Relaxed structures from a DFT study of MeCHO adsorbed on amorphous SiO2 with 2.1 OSiMe3 and 2.1 OH per nm²

They can include metastable forms and reference structures, such as a clean host or a free molecule. Learned potentials proposed many of the starting structures, and made any amorphous part.

A slab (C11H40O61Si32), relaxed in r2SCAN+rVV10 with the first 34 atoms held:
144
Lattice="12.0481 0 0 -0.1842 12.0409 0 0 0 35" pbc="T T F"
H 6.495 8.504 5
H 1.397 2.37 5.221
H 5.891 4.253 5.189
H 11.44 11.547 5.236
O 0.269 11.591 5.618
O 0.771 2.226 5.933
O 8.161 3.645 6.092
H 10.633 4.226 6.212
Si 6.606 3.958 6.436
Si 6.571 8.685 6.449
Si 0.771 0.764 6.654
O 7.192 10.182 6.744
H 2.94 4.14 6.884
Si 9.444 3.98 7.027
O 5.941 2.668 7.147
O 7.549 7.546 7.092
O 5.076 8.57 7.086
O 2.237 0.405 7.21
O 6.488 5.182 7.481
O 9.145 0.083 7.704
O 11.695 0.874 7.784
O 9.067 5.368 7.81
O 3.884 10.753 7.875
O 9.703 2.679 7.951
Si 7.654 6.183 7.968
Si 7.948 10.878 8
Si 3.326 0.06 8.346
Si 10.2 1.178 8.301
Si 4.285 9.267 8.312
O 8.806 9.659 8.647
O 2.967 8.441 8.835
O 6.863 11.426 9.101
O 5.329 9.28 9.562
O 2.308 11.819 9.685
Si 3.01 4.302 8.333
O 3.018 5.897 8.471
O 4.474 1.162 8.662
Si 5.364 2.516 8.667
O 4.377 3.742 8.989
O 1.796 3.617 9.164
O 7.31 6.464 9.517
Si 2.854 7.025 9.584
O 6.534 2.631 9.801
O 10.346 1.099 9.903
Si 9.193 9.471 10.211
O 1.417 6.794 10.3
O 10.682 10.009 10.434
O 11.733 3.268 10.576
O 4.135 7.038 10.592
Si 1.299 3.327 10.682
O 9.01 7.965 10.739
Si 7.105 11.491 10.702
O 9.048 3.167 10.807
Si 10.46 2.348 10.943
Si 4.977 8.4 10.923
O 7.962 0.861 11.027
Si 7.608 2.434 11.003
Si 7.67 7.072 10.964
Si 2.006 0.31 11.126
O 8.167 10.352 11.109
O 1.983 1.941 11.217
O 0.309 11.857 11.31
O 6.417 7.969 11.52
O 1.689 4.582 11.666
Si 11.454 10.599 11.72
O 5.858 11.338 11.727
Si 1.16 6.126 11.762
O 3.987 9.278 11.854
O 7.979 5.929 12.04
O 0.36 9.379 12.183
O 11.691 6.165 12.338
O 2.733 11.634 12.264
O 10.754 1.777 12.418
O 7.079 2.732 12.51
O 1.93 7.173 12.76
O 10.385 11.17 12.815
Si 3.354 10.293 12.942
Si 1.145 8.507 13.3
H 7.856 10.149 13.301
Si 10.306 0.626 13.45
Si 5.934 11.29 13.374
Si 8.466 5.808 13.588
O 8.74 0.906 13.75
Si 7.401 1.817 13.829
O 9.143 4.36 13.833
O 9.662 6.906 13.832
Si 11.241 6.594 13.87
O 2.27 9.514 13.879
O 7.107 10.307 13.887
O 4.534 10.729 13.946
O 6.199 0.745 13.971
O -0.003 7.969 14.304
H 6.492 6.622 14.443
O 5.029 7.508 14.543
H 8.75 3.869 14.57
O 7.264 6.043 14.628
H 1.894 3.404 14.689
O 11.15 0.72 14.808
O 11.654 5.466 14.919
H 4.393 3.099 15.126
O 7.454 2.725 15.157
H 0.45 2.64 15.349
H 5.075 4.722 15.302
H 2.615 6.286 15.382
H 10.232 9.741 15.41
C 4.92 8.247 15.501
C 1.278 3.311 15.588
H 3.932 8.686 15.729
C 4.883 3.783 15.824
H 1.058 10.739 15.845
H 8.851 10.74 15.872
Si 0.636 4.973 16.107
H 6.977 8.19 16.119
C 9.872 10.462 16.149
C 2.014 6.218 16.293
Si 10.987 11.949 16.259
H 1.89 2.842 16.362
C 6.024 8.613 16.427
Si 6.457 3.042 16.464
H 1.612 7.21 16.513
H 6.092 9.704 16.475
H 1.546 0.276 16.572
H 4.178 3.981 16.635
C 0.698 11.449 16.593
H 5.548 0.755 16.68
H 7.674 5.109 17.006
H 2.684 5.938 17.111
H 9.825 9.947 17.113
H 9.589 1.52 17.241
C 6.122 1.423 17.326
H 5.759 8.275 17.434
C 10.553 1.104 17.546
H 10.794 4.265 17.529
H 7.051 0.917 17.601
C 7.407 4.205 17.557
H 0.792 10.976 17.574
H 11.248 1.936 17.675
C 11.684 4.88 17.677
H 8.322 3.741 17.933
H 11.351 5.875 17.981
H 5.547 1.581 18.242
H 6.809 4.5 18.423
H 10.421 0.622 18.518
H 0.208 4.452 18.504

A slab (C11H40O61Si32), relaxed in r2SCAN+rVV10 with the first 34 atoms held:
144
Lattice="12.0481 0 0 -0.1842 12.0409 0 0 0 35" pbc="T T F"
H 6.495 8.504 5
H 1.397 2.37 5.221
H 5.891 4.253 5.189
H 11.44 11.547 5.236
O 0.269 11.591 5.618
O 0.771 2.226 5.933
O 8.161 3.645 6.092
H 10.633 4.226 6.212
Si 6.606 3.958 6.436
Si 6.571 8.685 6.449
Si 0.771 0.764 6.654
O 7.192 10.182 6.744
H 2.94 4.14 6.884
Si 9.444 3.98 7.027
O 5.941 2.668 7.147
O 7.549 7.546 7.092
O 5.076 8.57 7.086
O 2.237 0.405 7.21
O 6.488 5.182 7.481
O 9.145 0.083 7.704
O 11.695 0.874 7.784
O 9.067 5.368 7.81
O 3.884 10.753 7.875
O 9.703 2.679 7.951
Si 7.654 6.183 7.968
Si 7.948 10.878 8
Si 3.326 0.06 8.346
Si 10.2 1.178 8.301
Si 4.285 9.267 8.312
O 8.806 9.659 8.647
O 2.967 8.441 8.835
O 6.863 11.426 9.101
O 5.329 9.28 9.562
O 2.308 11.819 9.685
Si 3.017 4.298 8.331
O 3.02 5.894 8.453
O 4.471 1.163 8.66
Si 5.364 2.514 8.665
O 4.387 3.746 8.99
O 1.81 3.599 9.159
O 7.317 6.435 9.529
Si 2.847 7.017 9.571
O 6.539 2.608 9.793
O 10.34 1.095 9.907
Si 9.203 9.475 10.213
O 1.405 6.773 10.272
O 10.679 10.024 10.498
O 11.744 3.258 10.56
O 4.137 7.022 10.573
Si 1.312 3.319 10.68
O 9.009 7.964 10.716
Si 7.104 11.48 10.699
O 9.046 3.169 10.773
Si 10.46 2.358 10.931
Si 4.966 8.392 10.906
Si 7.612 2.434 10.997
Si 7.666 7.08 10.963
Si 2.007 0.294 11.138
O 7.939 0.852 11.083
O 8.176 10.355 11.104
O 1.984 1.927 11.22
O 0.316 11.839 11.373
O 6.41 7.987 11.5
O 1.706 4.58 11.649
O 5.846 11.267 11.692
Si 1.169 6.124 11.752
O 3.967 9.244 11.846
Si 11.399 10.633 11.812
O 7.96 6.016 12.127
O 2.755 11.617 12.264
O 10.712 1.849 12.434
O 11.713 6.136 12.357
O 0.229 9.399 12.375
O 7.106 2.788 12.495
O 1.944 7.214 12.692
O 10.302 11.281 12.848
Si 3.36 10.268 12.94
Si 5.952 11.233 13.335
Si 1.142 8.479 13.358
H 7.993 10.312 13.387
Si 10.287 0.739 13.522
H 4.295 3.121 13.522
H 5.098 4.691 13.628
Si 8.292 6.299 13.711
Si 7.326 1.873 13.837
O 9.723 7.072 13.79
O 7.143 10.247 13.841
O 6.22 0.701 13.861
O 8.749 1.098 13.921
Si 11.244 6.548 13.887
O 2.287 9.495 13.884
O 4.571 10.66 13.927
H 7.063 8.148 14.136
C 4.536 3.945 14.199
O 7.14 7.218 14.393
H 4.3 7.367 14.402
O 0.109 7.82 14.403
H 3.598 4.412 14.511
O 8.504 4.935 14.505
H 7.849 4.26 14.744
O 11.195 0.815 14.836
O 11.465 5.316 14.869
O 7.012 2.818 15.107
H 10.635 9.707 15.188
C 3.908 7.338 15.442
H 1.426 11.122 15.485
Si 5.503 3.36 15.676
O 3.001 6.589 15.725
H 4.421 1.14 15.849
H 9.215 10.531 15.845
H 0.84 2.886 15.889
C 10.279 10.331 16.008
H 4.431 9.288 16.057
H 1.935 4.239 16.232
Si 11.238 11.917 16.201
H 6.389 5.575 16.34
H 5.651 8.076 16.39
C 4.573 8.261 16.404
C 1.017 11.628 16.362
H 1.733 0.533 16.485
C 4.66 1.95 16.542
H 9.747 3.354 16.503
Si 11.653 4.942 16.478
C 1.02 3.736 16.553
C 5.902 4.74 16.85
H 10.359 9.739 16.924
H 3.724 2.298 16.987
C 10.061 4.21 17.102
H 9.263 4.953 17.056
H 0.928 6.938 17.088
H 1.237 11.004 17.232
H 5.282 1.542 17.342
H 4.984 5.118 17.308
H 11.243 7.236 17.305
C -0.01 6.496 17.427
H 4.17 8.138 17.408
H 9.719 1.038 17.579
H 1.179 3.356 17.565
H 6.566 4.396 17.647
C 10.78 0.798 17.68
H 11.321 1.731 17.839
H 10.164 3.883 18.14
H 0.079 6.278 18.495
H 10.9 0.184 18.577

A slab (C11H40O61Si32), relaxed in r2SCAN+rVV10 with the first 34 atoms held:
144
Lattice="12.0481 0 0 -0.1842 12.0409 0 0 0 35" pbc="T T F"
H 6.495 8.504 5
H 1.397 2.37 5.221
H 5.891 4.253 5.189
H 11.44 11.547 5.236
O 0.269 11.591 5.618
O 0.771 2.226 5.933
O 8.161 3.645 6.092
H 10.633 4.226 6.212
Si 6.606 3.958 6.436
Si 6.571 8.685 6.449
Si 0.771 0.764 6.654
O 7.192 10.182 6.744
H 2.94 4.14 6.884
Si 9.444 3.98 7.027
O 5.941 2.668 7.147
O 7.549 7.546 7.092
O 5.076 8.57 7.086
O 2.237 0.405 7.21
O 6.488 5.182 7.481
O 9.145 0.083 7.704
O 11.695 0.874 7.784
O 9.067 5.368 7.81
O 3.884 10.753 7.875
O 9.703 2.679 7.951
Si 7.654 6.183 7.968
Si 7.948 10.878 8
Si 3.326 0.06 8.346
Si 10.2 1.178 8.301
Si 4.285 9.267 8.312
O 8.806 9.659 8.647
O 2.967 8.441 8.835
O 6.863 11.426 9.101
O 5.329 9.28 9.562
O 2.308 11.819 9.685
Si 3.015 4.299 8.331
O 3.035 5.895 8.456
O 4.475 1.159 8.66
Si 5.364 2.512 8.665
O 4.379 3.738 8.992
O 1.797 3.616 9.159
O 7.316 6.455 9.523
Si 2.861 7.019 9.571
O 6.539 2.616 9.792
O 10.337 1.1 9.906
Si 9.19 9.471 10.213
O 1.417 6.783 10.269
O 10.669 10.025 10.456
O 11.733 3.263 10.571
O 4.139 7.031 10.582
Si 1.3 3.326 10.677
O 9.008 7.965 10.739
Si 7.096 11.486 10.701
O 9.04 3.165 10.806
Si 10.455 2.352 10.943
Si 4.973 8.396 10.92
Si 7.6 2.433 11.005
Si 7.67 7.07 10.97
Si 2 0.306 11.127
O 7.944 0.854 11.065
O 8.155 10.344 11.108
O 1.98 1.938 11.213
O 0.303 11.856 11.331
O 6.412 7.967 11.521
O 1.694 4.584 11.653
Si 1.167 6.129 11.737
O 5.834 11.307 11.7
O 3.972 9.266 11.846
Si 11.415 10.625 11.755
O 7.98 5.946 12.067
O 11.692 6.171 12.297
O 0.283 9.395 12.262
O 2.732 11.627 12.261
O 10.734 1.809 12.431
O 7.056 2.763 12.497
O 1.927 7.196 12.719
O 10.326 11.229 12.815
Si 3.346 10.282 12.937
H 7.84 10.132 13.241
Si 1.133 8.5 13.313
Si 5.924 11.277 13.346
Si 10.273 0.678 13.481
Si 8.426 5.895 13.636
O 8.726 1.021 13.834
Si 7.337 1.853 13.831
Si 11.27 6.548 13.846
O 9.701 6.9 13.84
O 6.173 0.739 13.907
O 2.26 9.514 13.877
O 7.128 10.331 13.86
O 4.534 10.711 13.936
O 8.976 4.426 14.024
H 4.155 3.266 14.229
H 5.148 4.729 14.172
O 0.039 7.895 14.338
H 6.439 6.844 14.402
O 7.235 6.314 14.626
O 4.927 7.631 14.558
H 8.425 3.952 14.668
O 11.14 0.731 14.829
C 4.647 4.028 14.841
O 11.714 5.349 14.802
O 7.202 2.764 15.159
H 10.41 9.672 15.297
H 3.868 4.586 15.368
C 4.813 8.342 15.537
H 8.934 10.552 15.705
H 0.363 2.599 15.766
H 1.892 3.47 15.803
H 3.811 8.728 15.804
H 1.115 10.891 15.92
Si 5.851 3.265 16.035
C 9.957 10.344 16.03
H 4.735 1.054 16.137
H 6.888 8.383 16.091
C 0.935 3.348 16.315
Si 10.94 11.909 16.255
Si 0.007 4.955 16.367
C 5.924 8.747 16.438
H 1.977 6.436 16.509
H 5.932 9.838 16.508
H 1.443 0.403 16.748
C 0.662 11.532 16.681
H 9.824 4.014 16.839
H 6.941 5.331 16.822
C 5.109 1.773 16.869
H 9.898 9.801 16.979
C 1.068 6.303 17.103
H 0.545 7.262 17.122
H 9.309 1.238 17.206
H 9.87 5.736 17.216
H 1.137 2.964 17.318
C 6.484 4.465 17.303
C 10.438 4.803 17.279
H 5.709 8.374 17.444
C 10.307 0.941 17.542
H 5.841 1.268 17.504
H 4.27 2.074 17.503
H 0.732 11.01 17.639
H 10.877 1.851 17.734
H 5.664 4.815 17.935
H 7.227 3.995 17.952
H 1.367 6.058 18.126
H 10.581 4.569 18.337
H 10.197 0.405 18.488

A slab (C11H40O61Si32), relaxed in r2SCAN+rVV10 with the first 34 atoms held:
144
Lattice="12.0481 0 0 -0.1842 12.0409 0 0 0 35" pbc="T T F"
H 6.495 8.504 5
H 1.397 2.37 5.221
H 5.891 4.253 5.189
H 11.44 11.547 5.236
O 0.269 11.591 5.618
O 0.771 2.226 5.933
O 8.161 3.645 6.092
H 10.633 4.226 6.212
Si 6.606 3.958 6.436
Si 6.571 8.685 6.449
Si 0.771 0.764 6.654
O 7.192 10.182 6.744
H 2.94 4.14 6.884
Si 9.444 3.98 7.027
O 5.941 2.668 7.147
O 7.549 7.546 7.092
O 5.076 8.57 7.086
O 2.237 0.405 7.21
O 6.488 5.182 7.481
O 9.145 0.083 7.704
O 11.695 0.874 7.784
O 9.067 5.368 7.81
O 3.884 10.753 7.875
O 9.703 2.679 7.951
Si 7.654 6.183 7.968
Si 7.948 10.878 8
Si 3.326 0.06 8.346
Si 10.2 1.178 8.301
Si 4.285 9.267 8.312
O 8.806 9.659 8.647
O 2.967 8.441 8.835
O 6.863 11.426 9.101
O 5.329 9.28 9.562
O 2.308 11.819 9.685
Si 3.017 4.298 8.331
O 3.019 5.894 8.454
O 4.472 1.163 8.66
Si 5.364 2.514 8.665
O 4.387 3.746 8.99
O 1.81 3.6 9.16
O 7.318 6.436 9.529
Si 2.846 7.017 9.572
O 6.539 2.61 9.794
O 10.341 1.095 9.907
Si 9.204 9.474 10.213
O 1.405 6.774 10.275
O 10.681 10.022 10.493
O 11.745 3.259 10.563
O 4.136 7.024 10.574
Si 1.313 3.32 10.681
O 9.008 7.964 10.717
Si 7.105 11.48 10.699
O 9.046 3.169 10.774
Si 10.461 2.358 10.931
Si 4.965 8.393 10.906
Si 7.612 2.434 10.997
Si 7.666 7.08 10.964
Si 2.007 0.295 11.137
O 7.938 0.852 11.082
O 8.178 10.355 11.103
O 1.985 1.928 11.22
O 0.316 11.84 11.371
O 6.409 7.988 11.5
O 1.709 4.581 11.65
O 5.846 11.265 11.691
Si 1.171 6.124 11.755
O 3.965 9.245 11.847
Si 11.4 10.632 11.807
O 7.96 6.016 12.127
O 2.755 11.619 12.264
O 10.713 1.846 12.434
O 11.717 6.133 12.364
O 0.232 9.4 12.369
O 7.108 2.787 12.497
O 1.945 7.217 12.693
O 10.301 11.276 12.841
Si 3.358 10.269 12.941
Si 5.951 11.231 13.334
Si 1.142 8.483 13.357
H 7.991 10.306 13.379
Si 10.286 0.733 13.518
H 4.278 3.038 13.538
H 5.058 4.621 13.611
Si 8.294 6.295 13.71
Si 7.328 1.869 13.836
O 9.723 7.069 13.791
O 7.143 10.243 13.838
O 6.219 0.699 13.859
O 8.748 1.09 13.917
Si 11.246 6.552 13.892
O 2.284 9.501 13.887
O 4.57 10.66 13.928
H 7.064 8.144 14.14
C 4.511 3.877 14.199
O 7.142 7.214 14.395
H 4.312 7.352 14.371
O 0.107 7.828 14.403
H 3.569 4.335 14.509
O 8.505 4.929 14.502
H 7.848 4.258 14.746
O 11.196 0.8 14.831
O 11.47 5.328 14.884
O 7.014 2.811 15.11
H 10.629 9.697 15.206
C 3.915 7.309 15.408
H 1.386 11.067 15.64
Si 5.497 3.332 15.678
O 3.015 6.548 15.68
H 9.177 10.518 15.798
H 4.464 1.093 15.895
H 0.779 2.88 15.936
H 4.42 9.259 16.042
C 10.235 10.328 16.004
Si 11.178 11.921 16.216
H 1.917 4.2 16.267
H 6.354 5.569 16.309
H 5.643 8.052 16.378
C 4.564 8.23 16.383
H 1.668 0.541 16.546
Si 11.657 4.979 16.499
C 0.948 11.633 16.464
C 4.683 1.921 16.571
H 9.696 3.46 16.558
C 0.985 3.731 16.591
C 5.877 4.736 16.831
H 10.282 9.747 16.93
H 3.738 2.258 17.006
C 10.045 4.312 17.145
H 9.272 5.082 17.095
H 0.996 6.943 17.07
H 4.953 5.107 17.281
H 11.323 7.301 17.287
H 5.31 1.545 17.382
C 0.046 6.537 17.42
H 4.153 8.098 17.382
H 1.127 11.068 17.383
H 9.596 1.076 17.474
C 10.646 0.827 17.645
H 1.128 3.357 17.608
H 6.543 4.414 17.634
H 11.185 1.758 17.824
H 10.144 3.994 18.186
H 0.131 6.335 18.491
H 10.701 0.226 18.557

A slab (C11H40O61Si32), relaxed in r2SCAN+rVV10 with the first 34 atoms held:
144
Lattice="12.0481 0 0 -0.1842 12.0409 0 0 0 35" pbc="T T F"
H 6.495 8.504 5
H 1.397 2.37 5.221
H 5.891 4.253 5.189
H 11.44 11.547 5.236
O 0.269 11.591 5.618
O 0.771 2.226 5.933
O 8.161 3.645 6.092
H 10.633 4.226 6.212
Si 6.606 3.958 6.436
Si 6.571 8.685 6.449
Si 0.771 0.764 6.654
O 7.192 10.182 6.744
H 2.94 4.14 6.884
Si 9.444 3.98 7.027
O 5.941 2.668 7.147
O 7.549 7.546 7.092
O 5.076 8.57 7.086
O 2.237 0.405 7.21
O 6.488 5.182 7.481
O 9.145 0.083 7.704
O 11.695 0.874 7.784
O 9.067 5.368 7.81
O 3.884 10.753 7.875
O 9.703 2.679 7.951
Si 7.654 6.183 7.968
Si 7.948 10.878 8
Si 3.326 0.06 8.346
Si 10.2 1.178 8.301
Si 4.285 9.267 8.312
O 8.806 9.659 8.647
O 2.967 8.441 8.835
O 6.863 11.426 9.101
O 5.329 9.28 9.562
O 2.308 11.819 9.685
Si 3.006 4.298 8.332
O 3.015 5.894 8.456
O 4.472 1.162 8.662
Si 5.359 2.516 8.661
O 4.374 3.742 8.99
O 1.795 3.611 9.167
O 7.317 6.439 9.529
Si 2.859 7.02 9.573
O 6.54 2.633 9.779
O 10.335 1.094 9.909
Si 9.22 9.473 10.204
O 1.422 6.789 10.287
O 10.711 10.008 10.443
O 11.737 3.251 10.587
O 4.151 7.022 10.57
Si 1.306 3.321 10.688
O 9.021 7.962 10.71
Si 7.114 11.461 10.71
O 9.043 3.16 10.806
Si 10.456 2.344 10.946
Si 4.971 8.397 10.91
Si 7.595 2.438 10.99
Si 7.675 7.088 10.96
Si 2.019 0.298 11.138
O 7.907 0.858 11.072
O 8.215 10.367 11.085
O 1.989 1.933 11.223
O 0.33 11.836 11.363
O 6.417 7.991 11.506
O 1.693 4.584 11.663
O 5.888 11.214 11.74
Si 1.173 6.134 11.756
O 3.954 9.24 11.842
Si 11.422 10.609 11.762
O 7.974 6.011 12.116
O 11.703 6.18 12.327
O 0.262 9.37 12.299
O 2.775 11.631 12.261
O 10.717 1.811 12.447
O 7.053 2.8 12.48
O 1.947 7.192 12.735
O 10.324 11.234 12.799
Si 3.366 10.273 12.941
Si 1.15 8.498 13.338
Si 5.966 11.231 13.387
Si 10.221 0.662 13.462
Si 8.305 6.274 13.699
O 8.679 1.043 13.812
Si 7.283 1.864 13.801
H 4.222 3.345 13.826
O 9.721 7.066 13.804
O 6.15 0.725 13.875
H 5.131 4.858 13.938
Si 11.252 6.589 13.86
O 2.269 9.524 13.879
O 7.172 10.309 13.934
O 4.573 10.639 13.934
H 6.99 8.06 14.071
O 7.136 7.16 14.393
O 0.091 7.875 14.388
C 4.591 4.105 14.52
O 8.561 4.913 14.496
H 7.894 10.646 14.49
H 7.917 4.216 14.7
O 11.56 5.356 14.827
O 11.005 0.686 14.869
H 3.722 4.602 14.959
O 7.079 2.802 15.104
H 1.756 3.44 15.698
H 0.22 2.585 15.763
Si 5.669 3.375 15.848
H 4.539 1.178 15.996
H 8.586 8.324 16.004
O 9.209 10.951 15.983
H 0.209 10.348 16.17
C 0.83 3.334 16.27
Si 10.453 12.01 16.303
Si -0.053 4.968 16.373
H 1.982 6.386 16.403
H 6.696 9.996 16.433
H 6.706 5.51 16.543
C 4.838 1.951 16.706
H 10.173 8.595 16.739
H 9.714 4.219 16.938
C 9.097 8.711 16.885
C -0.087 11.114 16.891
C 1.103 6.27 17.043
H 0.748 11.811 16.998
H 9.177 1.786 17.053
C 6.249 4.661 17.055
H 0.617 7.246 17.108
C 8.738 10.163 17.11
H 3.94 2.298 17.224
H 1.094 2.954 17.261
C 7.251 10.392 17.285
C 10.439 4.895 17.392
H 9.975 5.884 17.431
H 7.035 11.458 17.379
C 10.024 1.252 17.493
H 5.495 1.494 17.45
H 5.407 5.038 17.641
H 10.796 1.985 17.728
H 8.792 8.113 17.748
H 6.983 4.246 17.751
H 11.809 10.627 17.857
H 1.451 5.999 18.043
H 9.252 10.519 18.015
H 6.895 9.886 18.185
H 9.69 0.808 18.434
H 10.627 4.57 18.418

A slab (C11H40O61Si32), relaxed in r2SCAN+rVV10 with the first 34 atoms held:
144
Lattice="12.0481 0 0 -0.1842 12.0409 0 0 0 35" pbc="T T F"
H 6.495 8.504 5
H 1.397 2.37 5.221
H 5.891 4.253 5.189
H 11.44 11.547 5.236
O 0.269 11.591 5.618
O 0.771 2.226 5.933
O 8.161 3.645 6.092
H 10.633 4.226 6.212
Si 6.606 3.958 6.436
Si 6.571 8.685 6.449
Si 0.771 0.764 6.654
O 7.192 10.182 6.744
H 2.94 4.14 6.884
Si 9.444 3.98 7.027
O 5.941 2.668 7.147
O 7.549 7.546 7.092
O 5.076 8.57 7.086
O 2.237 0.405 7.21
O 6.488 5.182 7.481
O 9.145 0.083 7.704
O 11.695 0.874 7.784
O 9.067 5.368 7.81
O 3.884 10.753 7.875
O 9.703 2.679 7.951
Si 7.654 6.183 7.968
Si 7.948 10.878 8
Si 3.326 0.06 8.346
Si 10.2 1.178 8.301
Si 4.285 9.267 8.312
O 8.806 9.659 8.647
O 2.967 8.441 8.835
O 6.863 11.426 9.101
O 5.329 9.28 9.562
O 2.308 11.819 9.685
Si 3.014 4.296 8.331
O 3.018 5.892 8.458
O 4.473 1.162 8.66
Si 5.366 2.513 8.667
O 4.382 3.742 8.991
O 1.802 3.604 9.161
O 7.32 6.441 9.528
Si 2.856 7.02 9.572
O 6.535 2.615 9.803
O 10.34 1.091 9.906
Si 9.207 9.47 10.208
O 1.413 6.791 10.279
O 10.69 10.016 10.453
O 11.738 3.254 10.574
O 4.143 7.024 10.573
Si 1.305 3.318 10.679
O 9.014 7.963 10.722
Si 7.105 11.473 10.701
O 9.045 3.161 10.793
Si 10.457 2.345 10.94
Si 4.97 8.395 10.912
Si 7.608 2.427 11.008
Si 7.672 7.076 10.967
Si 2.014 0.297 11.138
O 7.94 0.847 11.071
O 8.184 10.352 11.101
O 1.986 1.932 11.221
O 0.322 11.84 11.359
O 6.414 7.981 11.507
O 1.693 4.585 11.65
Si 1.165 6.133 11.747
O 5.853 11.261 11.702
O 3.963 9.244 11.847
Si 11.42 10.611 11.765
O 7.975 5.997 12.113
O 11.701 6.168 12.333
O 0.269 9.373 12.286
O 2.763 11.625 12.262
O 10.72 1.81 12.433
O 7.106 2.759 12.515
O 1.943 7.19 12.726
O 10.317 11.222 12.809
Si 3.361 10.272 12.945
Si 1.146 8.495 13.331
H 7.963 10.239 13.343
Si 5.951 11.217 13.349
Si 10.289 0.67 13.491
H 4.43 3.372 13.669
Si 8.32 6.194 13.705
Si 7.348 1.824 13.841
O 9.713 7.032 13.813
O 7.138 10.227 13.845
O 6.211 0.686 13.884
O 8.747 1.008 13.874
H 5.351 4.869 13.888
Si 11.251 6.577 13.872
O 2.268 9.515 13.878
O 4.566 10.655 13.936
H 1.796 3.51 14.028
H 6.969 7.92 14.248
C 4.745 4.119 14.403
O 8.641 4.795 14.401
O 0.08 7.878 14.374
O 7.131 6.993 14.46
H 8.004 4.14 14.73
O 11.191 0.723 14.805
H 0.581 2.485 14.799
H 3.849 4.621 14.77
O 11.555 5.371 14.871
C 1.361 3.223 14.988
O 7.13 2.753 15.144
H 2.452 6.346 15.356
H 10.559 9.702 15.361
H 2.147 2.746 15.576
Si 5.692 3.356 15.809
Si 0.658 4.696 15.844
H 9.07 10.54 15.82
H 4.406 1.233 15.879
H 1.28 11.085 15.887
C 10.113 10.367 16.104
C 1.935 5.989 16.25
Si 11.048 11.969 16.275
C 4.786 1.946 16.613
H 6.755 5.449 16.593
H 1.494 6.861 16.738
C 0.793 11.678 16.665
H 1.514 0.584 16.754
H 9.513 5.051 16.778
H 2.689 5.573 16.924
C 6.211 4.624 17.058
H 10.102 9.83 17.056
H 9.395 1.256 17.24
H 3.941 2.318 17.198
O 11.976 4.179 17.214
H 5.445 1.405 17.298
C 10.43 1.043 17.522
H 5.331 5.047 17.549
H 10.965 1.994 17.577
H 0.907 11.141 17.61
H 6.845 4.183 17.83
C 9.754 4.881 17.828
H 11.511 6.104 17.837
H 9.457 3.863 18.088
C 11.239 5.065 18.073
H 9.176 5.578 18.439
H 10.422 0.591 18.517
C 11.64 4.763 19.503
H 0.663 4.911 19.644
H 11.401 3.724 19.739
H 11.103 5.41 20.2
